Relaxed point defects in KCuHfSe3 (Cmcm)

Each is one defect in a periodic cell, named by the atoms that it adds and removes. Nearby atoms may have rearranged, and its site needn't be the most stable one. Unless it was free, the lattice is the bulk crystal's, which may come from another functional.

Hf in place of one K atom (Cu10Hf11K9Se30, charge +3), loosely relaxed in r2SCAN:
60
Lattice="0 0 10.1525 -9.6798 -7.3385 0 9.6798 -7.3385 0" pbc="T T T"
Hf -1.864 -7.419 0.031
Hf 1.866 -7.42 0.031
Se 0 -9.258 0.494
Se -3.914 -9.194 0.504
Se 3.914 -9.194 0.504
Se -1.815 -1.84 0.584
Se 1.82 -1.839 0.587
Se 0.001 -13.916 2.53
K -1.973 -11.071 2.537
K 1.971 -11.069 2.536
Cu -0.001 -7.974 2.519
Cu -3.815 -7.91 2.529
Cu 3.813 -7.911 2.53
Cu -7.349 -7.818 2.53
Cu 7.345 -7.823 2.521
Se -1.87 -6.455 2.535
Se 1.87 -6.456 2.534
Se -5.649 -6.314 2.533
Se 5.648 -6.316 2.531
K -3.723 -3.765 2.538
K 3.72 -3.764 2.537
Hf 0.001 -1.805 2.535
Se -1.825 -1.829 4.476
Se 1.824 -1.83 4.479
Se -3.915 -9.192 4.56
Se 0.001 -9.246 4.56
Se 3.916 -9.192 4.561
Hf -1.868 -7.425 5.068
Hf 1.868 -7.428 5.067
Hf -5.639 -7.318 5.094
Hf 5.639 -7.316 5.09
Hf 0.003 -14.519 5.295
Se -1.961 -12.896 5.569
Se 1.965 -12.892 5.569
Se -3.826 -5.576 5.582
Se 0.003 -5.614 5.565
Se 3.823 -5.571 5.581
K -3.901 -10.975 7.609
K 3.905 -10.976 7.61
K 0.002 -10.928 7.598
Se -5.845 -8.309 7.61
Se -1.953 -8.344 7.612
Se 1.96 -8.343 7.611
Se 5.849 -8.309 7.608
Cu -3.907 -6.86 7.605
Cu 0.004 -6.894 7.597
Cu 3.913 -6.857 7.602
Cu -7.8 -6.828 7.602
Cu 7.807 -6.832 7.603
K -1.93 -3.775 7.608
K 1.932 -3.773 7.61
Se 0.004 -1.051 7.603
Se -1.962 -12.898 9.642
Se 1.966 -12.896 9.642
Se -3.824 -5.576 9.634
Se 0.002 -5.619 9.641
Se 3.826 -5.576 9.632
Hf 0.004 -14.525 9.912
Hf -5.637 -7.313 10.134
Hf 5.638 -7.317 10.129

Hf in place of one K atom (Cu10Hf11K9Se30, charge +2, atomic moments summing to 0.7 μB), loosely relaxed in r2SCAN:
60
Lattice="0 0 10.1525 -9.6798 -7.3385 0 9.6798 -7.3385 0" pbc="T T T"
Hf -1.878 -7.418 0.033
Hf 1.879 -7.418 0.033
Se 0 -9.251 0.496
Se -3.912 -9.196 0.511
Se 3.912 -9.196 0.512
Se -1.815 -1.828 0.605
Se 1.816 -1.829 0.606
Se 0 -13.852 2.476
Cu -0.001 -7.959 2.516
Cu -3.811 -7.908 2.532
Cu 3.809 -7.907 2.533
Cu -7.341 -7.809 2.545
Cu 7.338 -7.812 2.542
Se -1.876 -6.442 2.536
Se 1.875 -6.442 2.536
Se -5.644 -6.303 2.531
Se 5.643 -6.304 2.531
K -3.729 -3.755 2.532
K 3.73 -3.756 2.532
K -1.975 -11.072 2.561
K 1.973 -11.072 2.56
Hf 0 -1.758 2.65
Se -1.931 -1.851 4.5
Se 1.931 -1.852 4.501
Se -3.904 -9.179 4.568
Se 0 -9.228 4.561
Se 3.905 -9.179 4.568
Hf 0.001 -14.6 5.116
Hf -1.89 -7.413 5.07
Hf 1.891 -7.413 5.07
Hf -5.693 -7.312 5.099
Hf 5.694 -7.311 5.097
Se -1.963 -12.89 5.575
Se 1.965 -12.891 5.575
Se -3.835 -5.569 5.592
Se 0.001 -5.605 5.571
Se 3.837 -5.569 5.591
K -3.892 -10.982 7.597
K 0.002 -10.969 7.571
K 3.896 -10.983 7.598
Se -5.83 -8.329 7.616
Se -1.945 -8.346 7.616
Se 1.953 -8.347 7.616
Se 5.836 -8.327 7.615
Cu -7.788 -6.859 7.584
Cu -3.903 -6.866 7.608
Cu 0.005 -6.886 7.603
Cu 3.91 -6.864 7.607
Cu 7.795 -6.856 7.586
K -1.928 -3.759 7.616
K 1.931 -3.759 7.617
Se 0.002 -1.048 7.564
Se -1.965 -12.909 9.619
Se 1.969 -12.91 9.618
Se -3.835 -5.581 9.634
Se 0.001 -5.618 9.647
Se 3.837 -5.58 9.634
Hf 0.001 -14.565 9.887
Hf -5.669 -7.327 10.134
Hf 5.67 -7.327 10.132

Hf in place of one Cu atom (Cu9Hf11K10Se30, charge +3), relaxed in r2SCAN:
60
Lattice="0 0 10.1525 -9.6798 -7.3385 0 9.6798 -7.3385 0" pbc="T T T"
Hf -5.899 -7.386 0.006
Hf 5.899 -7.387 0.004
Se -3.857 -9.148 0.483
Se 3.857 -9.148 0.483
Se -1.927 -1.833 0.504
Se 1.927 -1.833 0.503
Se 0.001 -9.095 0.559
Se 0 -13.756 2.536
K -1.961 -11.141 2.537
K 1.96 -11.142 2.537
Cu -7.743 -7.882 2.537
Cu -3.947 -7.941 2.539
Cu 3.944 -7.942 2.54
Cu 7.741 -7.882 2.537
Se -5.81 -6.419 2.536
Se 5.809 -6.42 2.536
Se -2.117 -6.279 2.536
Se 2.119 -6.276 2.535
K -3.937 -3.615 2.535
K 0 -3.587 2.536
K 3.937 -3.613 2.535
Hf 0.001 -7.59 2.551
Se 0.001 -9.11 4.527
Se -3.86 -9.153 4.592
Se 3.861 -9.155 4.593
Se -1.926 -1.835 4.569
Se 1.927 -1.835 4.569
Hf -5.9 -7.385 5.063
Hf 5.903 -7.385 5.062
Hf -9.678 -7.337 5.087
Hf -2.129 -7.295 5.241
Hf 2.133 -7.294 5.239
Se 0.002 -5.629 5.517
Se -1.936 -12.881 5.579
Se 1.938 -12.88 5.58
Se -3.913 -5.508 5.592
Se 3.917 -5.506 5.593
K 0.001 -11.078 7.613
K -3.878 -10.991 7.612
K 3.882 -10.991 7.613
Se -1.937 -8.352 7.617
Se 1.944 -8.352 7.615
Se -5.793 -8.282 7.613
Se 5.796 -8.282 7.612
Cu -7.738 -6.829 7.61
Cu -3.833 -6.796 7.614
Cu 0.005 -6.84 7.605
Cu 3.839 -6.794 7.614
Cu 7.74 -6.828 7.611
K -1.902 -3.602 7.606
K 1.905 -3.603 7.606
Se 0.001 -0.952 7.613
Se -1.938 -12.882 9.644
Se 1.938 -12.882 9.643
Se -3.913 -5.505 9.634
Se 3.916 -5.505 9.633
Se 0.001 -5.616 9.685
Hf -2.124 -7.287 9.993
Hf 2.125 -7.285 9.992
Hf 0 -14.675 10.144
